Relaxed structures from a DFT study of the etch step HBr(g) → Br (held as an anion, near the surface but with no covalent bond to it) + H (on 1 OH) (HBr splitting its H-Br bond, starting over Al and O) on amorphous Al2O3 with 7.2 OH per nm²

They can include metastable forms and reference structures, such as a clean host or a free molecule. Learned potentials proposed many of the starting structures, and made any amorphous part.

A slab (Al36BrH15O61), relaxed in r2SCAN+rVV10 with the first 52 atoms held:
113
Lattice="10.3634 0 0 -0.0736 10.699 0 0 0 25" pbc="T T F"
H 0.559 4.656 6
H 9.607 0.713 6.199
H 5.632 10.403 6.731
O 0.467 5.129 6.829
O 9.748 10.666 6.761
H 9.216 6.821 7.071
O 5.081 10.394 7.52
H 5.85 3.325 7.611
H 1.074 0.032 7.696
O 8.667 6.339 7.703
O 9.895 2.857 7.856
O 7.309 9.059 7.923
O 7.394 1.112 8.008
O 5.21 2.731 8.013
O 2.407 3.369 8.13
Al 9.449 4.684 8.081
Al 1.776 5.05 8.104
O 2.843 6.349 8.106
Al 8.641 10.293 8.097
O 1.708 0.529 8.281
Al 1.059 2.227 8.485
Al 5.694 1.061 8.626
O 7.882 4.029 8.639
O 9.609 8.793 8.656
Al 8.473 2.212 8.85
Al 5.698 9.097 8.78
Al 8.071 7.672 8.858
O 3.776 9.044 9.201
Al 3.864 3.176 9.336
O 0.419 4.942 9.326
O 9.387 0.712 9.424
Al 3.141 7.388 9.432
O 4.031 1.361 9.509
O 6.329 7.542 9.528
Al 2.936 10.63 9.5
O 5.972 10.427 9.972
Al 6.879 4.149 10.114
O 0.801 2.328 10.245
O 5.134 4.168 10.174
Al 10.305 8.272 10.16
O 1.593 7.613 10.329
O 9.011 7.104 10.36
O 7.605 2.534 10.503
O 2.728 4.054 10.619
Al 0.226 0.58 10.739
O 4.096 6.629 10.674
Al 0.954 4.024 10.781
O 1.936 10.629 10.955
O 7.274 5.504 11.122
Al 5.875 6.843 11.183
O 9.971 9.604 11.252
Al 4.009 4.947 11.604
Al 5.89 10.127 11.644
Al 8.893 5.93 11.695
O 10.048 4.54 11.948
Al 8.022 1.819 12.088
Al 1.994 7.264 12.08
O 9.749 1.329 12.212
O 6.371 8.449 12.191
O 4.391 10.531 12.505
O 6.897 0.556 12.573
O 2.476 5.647 12.573
O 5.236 5.974 12.622
O 0.264 7.418 12.646
Al 2.553 10.394 12.689
O 4.518 3.564 12.765
Al 10.095 9.124 12.895
O 2.73 8.533 13.062
O 7.646 3.128 13.185
O 2.309 1.423 13.323
O 8.607 5.92 13.51
O 0.877 10.223 13.534
Al 0.399 1.203 13.716
Al 3.492 2.586 13.829
Al 6.014 3.323 13.778
Al 9.661 4.341 13.803
Al 7.06 8.499 13.868
O 8.814 8.596 13.952
Al 5.337 0.224 14.056
O 0.298 2.909 14.346
Al 2.261 5.353 14.323
Al 5.124 6.139 14.328
Al 9.959 7.03 14.414
O 5.072 1.907 14.494
O 0.534 5.504 14.516
H 1.246 3.248 14.664
O 2.615 3.732 14.789
O 6.502 7.132 14.808
O 6.624 9.984 14.781
O 9.397 0.913 14.925
O 6.041 4.707 14.911
O 3.489 6.569 14.874
Al 2.836 8.332 14.938
O 3.887 9.98 14.912
Al 7.631 5.609 15.082
O 0.964 8.034 15.151
O 8.656 4.136 15.358
Al 8.047 10.642 15.658
Al 9.177 2.502 15.877
H 3.865 10.067 15.883
O 8.868 6.733 15.955
H 0.81 8.37 16.043
H 8.584 7.603 16.33
O 7.608 1.541 16.372
O 2.978 8.629 16.682
O 8.5 9.369 16.756
H 7.029 1.742 17.107
H 9.989 6.149 17.078
O 10.135 2.446 17.288
H 2.782 7.93 17.308
H 0.215 3.226 17.625
H 8.957 9.593 17.569
Br 0.698 5.871 18.054

A slab (Al36BrH15O61), relaxed in r2SCAN+rVV10 with the first 52 atoms held:
113
Lattice="10.3634 0 0 -0.0736 10.699 0 0 0 25" pbc="T T F"
H 0.559 4.656 6
H 9.607 0.713 6.199
H 5.632 10.403 6.731
O 0.467 5.129 6.829
O 9.748 10.666 6.761
H 9.216 6.821 7.071
O 5.081 10.394 7.52
H 5.85 3.325 7.611
H 1.074 0.032 7.696
O 8.667 6.339 7.703
O 9.895 2.857 7.856
O 7.309 9.059 7.923
O 7.394 1.112 8.008
O 5.21 2.731 8.013
O 2.407 3.369 8.13
Al 9.449 4.684 8.081
Al 1.776 5.05 8.104
O 2.843 6.349 8.106
Al 8.641 10.293 8.097
O 1.708 0.529 8.281
Al 1.059 2.227 8.485
Al 5.694 1.061 8.626
O 7.882 4.029 8.639
O 9.609 8.793 8.656
Al 8.473 2.212 8.85
Al 5.698 9.097 8.78
Al 8.071 7.672 8.858
O 3.776 9.044 9.201
Al 3.864 3.176 9.336
O 0.419 4.942 9.326
O 9.387 0.712 9.424
Al 3.141 7.388 9.432
O 4.031 1.361 9.509
O 6.329 7.542 9.528
Al 2.936 10.63 9.5
O 5.972 10.427 9.972
Al 6.879 4.149 10.114
O 0.801 2.328 10.245
O 5.134 4.168 10.174
Al 10.305 8.272 10.16
O 1.593 7.613 10.329
O 9.011 7.104 10.36
O 7.605 2.534 10.503
O 2.728 4.054 10.619
Al 0.226 0.58 10.739
O 4.096 6.629 10.674
Al 0.954 4.024 10.781
O 1.936 10.629 10.955
O 7.274 5.504 11.122
Al 5.875 6.843 11.183
O 9.971 9.604 11.252
Al 4.009 4.947 11.604
Al 5.889 10.128 11.644
Al 8.893 5.932 11.699
O 10.054 4.544 11.955
Al 8.021 1.819 12.088
Al 1.987 7.268 12.081
O 9.748 1.33 12.208
O 6.368 8.45 12.189
O 4.388 10.532 12.505
O 6.893 0.561 12.572
O 2.462 5.646 12.565
O 5.232 5.971 12.62
O 0.261 7.412 12.66
Al 2.55 10.396 12.69
O 4.521 3.566 12.766
Al 10.093 9.122 12.896
O 2.726 8.534 13.061
O 7.656 3.133 13.187
O 2.306 1.424 13.321
O 8.608 5.914 13.513
O 0.873 10.224 13.536
Al 0.392 1.203 13.715
Al 3.493 2.585 13.824
Al 6.02 3.327 13.782
Al 9.638 4.332 13.804
Al 7.053 8.5 13.869
O 8.806 8.607 13.947
Al 5.329 0.226 14.056
O 0.294 2.91 14.341
Al 2.265 5.353 14.308
Al 5.124 6.136 14.326
Al 9.937 7.04 14.441
O 5.071 1.91 14.493
H 1.245 3.247 14.649
O 0.532 5.501 14.564
O 2.611 3.734 14.779
O 6.486 7.139 14.804
O 6.611 9.983 14.78
O 9.379 0.918 14.912
O 6.046 4.709 14.914
O 3.486 6.567 14.864
Al 2.835 8.332 14.936
O 3.871 9.99 14.911
Al 7.634 5.623 15.103
O 0.964 8.034 15.161
O 8.655 4.132 15.367
Al 8.033 10.646 15.652
Al 9.156 2.494 15.878
O 8.85 6.739 15.933
H 3.858 10.068 15.882
H 0.815 8.356 16.059
O 7.579 1.551 16.35
H 8.577 7.582 16.353
H 0.614 5.456 16.51
O 2.995 8.614 16.682
O 8.487 9.403 16.775
H 7.007 1.745 17.092
O 10.102 2.379 17.294
H 2.866 7.884 17.289
H 8.979 9.647 17.561
H 0.243 3.104 17.662
Br 1.201 5.55 17.834

A slab (Al36BrH15O61), relaxed in r2SCAN+rVV10 with the first 52 atoms held:
113
Lattice="10.3634 0 0 -0.0736 10.699 0 0 0 25" pbc="T T F"
H 0.559 4.656 6
H 9.607 0.713 6.199
H 5.632 10.403 6.731
O 0.467 5.129 6.829
O 9.748 10.666 6.761
H 9.216 6.821 7.071
O 5.081 10.394 7.52
H 5.85 3.325 7.611
H 1.074 0.032 7.696
O 8.667 6.339 7.703
O 9.895 2.857 7.856
O 7.309 9.059 7.923
O 7.394 1.112 8.008
O 5.21 2.731 8.013
O 2.407 3.369 8.13
Al 9.449 4.684 8.081
Al 1.776 5.05 8.104
O 2.843 6.349 8.106
Al 8.641 10.293 8.097
O 1.708 0.529 8.281
Al 1.059 2.227 8.485
Al 5.694 1.061 8.626
O 7.882 4.029 8.639
O 9.609 8.793 8.656
Al 8.473 2.212 8.85
Al 5.698 9.097 8.78
Al 8.071 7.672 8.858
O 3.776 9.044 9.201
Al 3.864 3.176 9.336
O 0.419 4.942 9.326
O 9.387 0.712 9.424
Al 3.141 7.388 9.432
O 4.031 1.361 9.509
O 6.329 7.542 9.528
Al 2.936 10.63 9.5
O 5.972 10.427 9.972
Al 6.879 4.149 10.114
O 0.801 2.328 10.245
O 5.134 4.168 10.174
Al 10.305 8.272 10.16
O 1.593 7.613 10.329
O 9.011 7.104 10.36
O 7.605 2.534 10.503
O 2.728 4.054 10.619
Al 0.226 0.58 10.739
O 4.096 6.629 10.674
Al 0.954 4.024 10.781
O 1.936 10.629 10.955
O 7.274 5.504 11.122
Al 5.875 6.843 11.183
O 9.971 9.604 11.252
Al 4.009 4.947 11.604
Al 5.913 10.126 11.65
Al 8.885 5.934 11.704
O 10.065 4.557 11.96
Al 8.03 1.817 12.081
Al 1.975 7.273 12.093
O 9.765 1.348 12.196
O 6.382 8.439 12.18
O 4.4 10.519 12.511
O 6.967 0.51 12.574
O 2.467 5.651 12.566
O 5.233 5.96 12.614
O 0.26 7.456 12.701
Al 2.548 10.382 12.69
O 4.511 3.565 12.769
Al 10.072 9.151 12.907
O 2.734 8.527 13.074
O 7.616 3.112 13.167
O 2.305 1.432 13.294
O 8.629 5.951 13.515
O 0.879 10.232 13.533
Al 0.422 1.224 13.684
Al 3.482 2.59 13.814
Al 6.008 3.308 13.783
Al 9.715 4.397 13.818
Al 7.057 8.482 13.858
O 8.802 8.689 14.018
Al 5.248 0.197 14.092
Al 2.278 5.361 14.314
Al 5.136 6.116 14.321
O 0.311 2.92 14.365
O 5.038 1.893 14.49
O 0.566 5.538 14.546
Al 9.967 7.068 14.501
H 1.281 3.261 14.679
O 9.388 0.927 14.847
O 2.605 3.73 14.786
O 6.502 7.114 14.763
O 6.543 9.947 14.79
O 6.047 4.688 14.916
O 3.506 6.558 14.866
O 3.786 10.017 14.925
Al 2.836 8.309 14.953
Al 7.636 5.614 15.093
O 0.99 8.057 15.234
O 8.678 4.144 15.321
Al 8.025 0.064 15.475
Al 9.154 2.513 15.78
O 8.867 6.691 15.934
H 3.716 10.077 15.899
O 7.462 1.678 16.062
H 0.972 8.128 16.2
H 8.483 7.267 16.624
H 6.777 1.931 16.682
O 2.963 8.539 16.719
O 8.543 9.922 16.957
H 3.663 8.136 17.236
O 9.972 2.168 17.252
H 7.919 9.223 17.493
H 9.071 10.48 17.55
H 10.267 2.816 17.889
Br 6.804 7.869 18.121

A slab (Al36BrH15O61), relaxed in r2SCAN+rVV10 with the first 52 atoms held:
113
Lattice="10.3634 0 0 -0.0736 10.699 0 0 0 25" pbc="T T F"
H 0.559 4.656 6
H 9.607 0.713 6.199
H 5.632 10.403 6.731
O 0.467 5.129 6.829
O 9.748 10.666 6.761
H 9.216 6.821 7.071
O 5.081 10.394 7.52
H 5.85 3.325 7.611
H 1.074 0.032 7.696
O 8.667 6.339 7.703
O 9.895 2.857 7.856
O 7.309 9.059 7.923
O 7.394 1.112 8.008
O 5.21 2.731 8.013
O 2.407 3.369 8.13
Al 9.449 4.684 8.081
Al 1.776 5.05 8.104
O 2.843 6.349 8.106
Al 8.641 10.293 8.097
O 1.708 0.529 8.281
Al 1.059 2.227 8.485
Al 5.694 1.061 8.626
O 7.882 4.029 8.639
O 9.609 8.793 8.656
Al 8.473 2.212 8.85
Al 5.698 9.097 8.78
Al 8.071 7.672 8.858
O 3.776 9.044 9.201
Al 3.864 3.176 9.336
O 0.419 4.942 9.326
O 9.387 0.712 9.424
Al 3.141 7.388 9.432
O 4.031 1.361 9.509
O 6.329 7.542 9.528
Al 2.936 10.63 9.5
O 5.972 10.427 9.972
Al 6.879 4.149 10.114
O 0.801 2.328 10.245
O 5.134 4.168 10.174
Al 10.305 8.272 10.16
O 1.593 7.613 10.329
O 9.011 7.104 10.36
O 7.605 2.534 10.503
O 2.728 4.054 10.619
Al 0.226 0.58 10.739
O 4.096 6.629 10.674
Al 0.954 4.024 10.781
O 1.936 10.629 10.955
O 7.274 5.504 11.122
Al 5.875 6.843 11.183
O 9.971 9.604 11.252
Al 4.009 4.947 11.604
Al 5.896 10.147 11.65
Al 8.892 5.938 11.708
O 10.031 4.519 11.919
Al 8.04 1.842 12.101
Al 1.993 7.262 12.07
O 9.736 1.298 12.21
O 6.363 8.462 12.196
O 4.386 10.562 12.502
O 6.865 0.623 12.575
O 2.453 5.627 12.561
O 5.229 5.972 12.615
O 0.279 7.414 12.65
Al 2.555 10.386 12.685
O 4.52 3.587 12.803
Al 10.101 9.116 12.902
O 2.763 8.515 13.044
O 2.29 1.45 13.329
O 7.745 3.143 13.293
O 8.615 5.914 13.492
O 0.909 10.215 13.503
Al 0.386 1.194 13.719
Al 3.528 2.543 13.8
Al 6.054 3.352 13.805
Al 9.536 4.308 13.755
Al 7.057 8.467 13.877
O 8.806 8.611 13.949
Al 5.338 0.224 14.058
Al 2.196 5.382 14.292
Al 5.13 6.123 14.319
O 0.032 2.845 14.354
Al 9.902 6.971 14.402
O 5.091 1.918 14.503
O 0.489 5.424 14.539
O 2.604 3.711 14.822
O 6.613 9.981 14.761
O 6.038 4.705 14.92
O 3.471 6.514 14.854
O 6.425 7.174 14.862
Al 2.84 8.305 14.908
O 3.856 10.009 14.894
O 9.508 0.678 15.003
H 1.718 3.333 15.044
O 0.99 7.969 15.129
O 8.654 4.224 15.61
Al 7.409 5.741 15.654
Al 8.051 10.544 15.676
Al 9.307 2.344 15.773
O 8.909 6.789 15.938
H 3.846 10.028 15.87
H 0.875 8.165 16.07
H 9.33 4.564 16.228
O 7.694 1.54 16.289
H 8.72 7.643 16.393
O 3.024 8.564 16.658
H 7.012 1.904 16.857
O 8.401 9.335 16.868
O 10.34 2.693 17.101
H 3.29 7.844 17.229
H 7.791 9.147 17.585
Br 6.627 5.725 17.872
H 10.265 2.344 17.986

A slab (Al36BrH15O61), relaxed in r2SCAN+rVV10 with the first 52 atoms held:
113
Lattice="10.3634 0 0 -0.0736 10.699 0 0 0 25" pbc="T T F"
H 0.559 4.656 6
H 9.607 0.713 6.199
H 5.632 10.403 6.731
O 0.467 5.129 6.829
O 9.748 10.666 6.761
H 9.216 6.821 7.071
O 5.081 10.394 7.52
H 5.85 3.325 7.611
H 1.074 0.032 7.696
O 8.667 6.339 7.703
O 9.895 2.857 7.856
O 7.309 9.059 7.923
O 7.394 1.112 8.008
O 5.21 2.731 8.013
O 2.407 3.369 8.13
Al 9.449 4.684 8.081
Al 1.776 5.05 8.104
O 2.843 6.349 8.106
Al 8.641 10.293 8.097
O 1.708 0.529 8.281
Al 1.059 2.227 8.485
Al 5.694 1.061 8.626
O 7.882 4.029 8.639
O 9.609 8.793 8.656
Al 8.473 2.212 8.85
Al 5.698 9.097 8.78
Al 8.071 7.672 8.858
O 3.776 9.044 9.201
Al 3.864 3.176 9.336
O 0.419 4.942 9.326
O 9.387 0.712 9.424
Al 3.141 7.388 9.432
O 4.031 1.361 9.509
O 6.329 7.542 9.528
Al 2.936 10.63 9.5
O 5.972 10.427 9.972
Al 6.879 4.149 10.114
O 0.801 2.328 10.245
O 5.134 4.168 10.174
Al 10.305 8.272 10.16
O 1.593 7.613 10.329
O 9.011 7.104 10.36
O 7.605 2.534 10.503
O 2.728 4.054 10.619
Al 0.226 0.58 10.739
O 4.096 6.629 10.674
Al 0.954 4.024 10.781
O 1.936 10.629 10.955
O 7.274 5.504 11.122
Al 5.875 6.843 11.183
O 9.971 9.604 11.252
Al 4.009 4.947 11.604
Al 8.89 5.949 11.703
Al 5.92 10.152 11.658
O 10.009 4.51 11.915
Al 8.069 1.841 12.089
Al 1.975 7.247 12.074
O 9.775 1.323 12.22
O 6.375 8.449 12.187
O 4.403 10.524 12.524
O 6.92 0.619 12.552
O 2.436 5.621 12.553
O 5.222 5.971 12.616
O 0.243 7.402 12.639
Al 2.562 10.359 12.68
O 4.556 3.549 12.77
Al 10.08 9.101 12.899
O 2.743 8.499 13.048
O 2.31 1.403 13.329
O 7.805 3.132 13.321
O 8.581 5.928 13.484
O 0.9 10.179 13.509
Al 0.439 1.159 13.702
Al 9.482 4.322 13.729
Al 3.498 2.58 13.823
Al 6.059 3.311 13.794
Al 7.03 8.435 13.875
O 8.782 8.643 13.976
Al 5.275 0.192 14.107
Al 2.185 5.312 14.296
Al 5.099 6.089 14.321
O 0.164 2.871 14.364
Al 9.885 6.957 14.406
O 5.084 1.898 14.505
O 0.452 5.412 14.508
H 1.112 3.237 14.659
O 2.537 3.687 14.743
O 6.589 9.959 14.743
O 6.048 4.677 14.9
O 3.444 6.499 14.854
O 6.393 7.152 14.873
Al 2.808 8.263 14.916
O 3.825 9.967 14.928
O 9.499 0.758 14.957
O 0.951 7.954 15.128
O 8.685 4.174 15.59
Al 8.07 10.512 15.588
Al 7.373 5.726 15.661
Al 9.245 2.337 15.834
O 8.88 6.757 15.933
H 3.801 9.97 15.906
H 0.829 8.176 16.061
H 9.354 4.561 16.189
O 7.656 1.48 16.266
H 8.696 7.608 16.397
O 2.951 8.544 16.673
O 8.491 9.33 16.788
H 6.973 1.79 16.863
O 10.192 2.702 17.203
H 3.203 7.825 17.253
H 8.111 9.343 17.668
H 0.254 2.099 17.807
Br 6.633 5.624 17.876
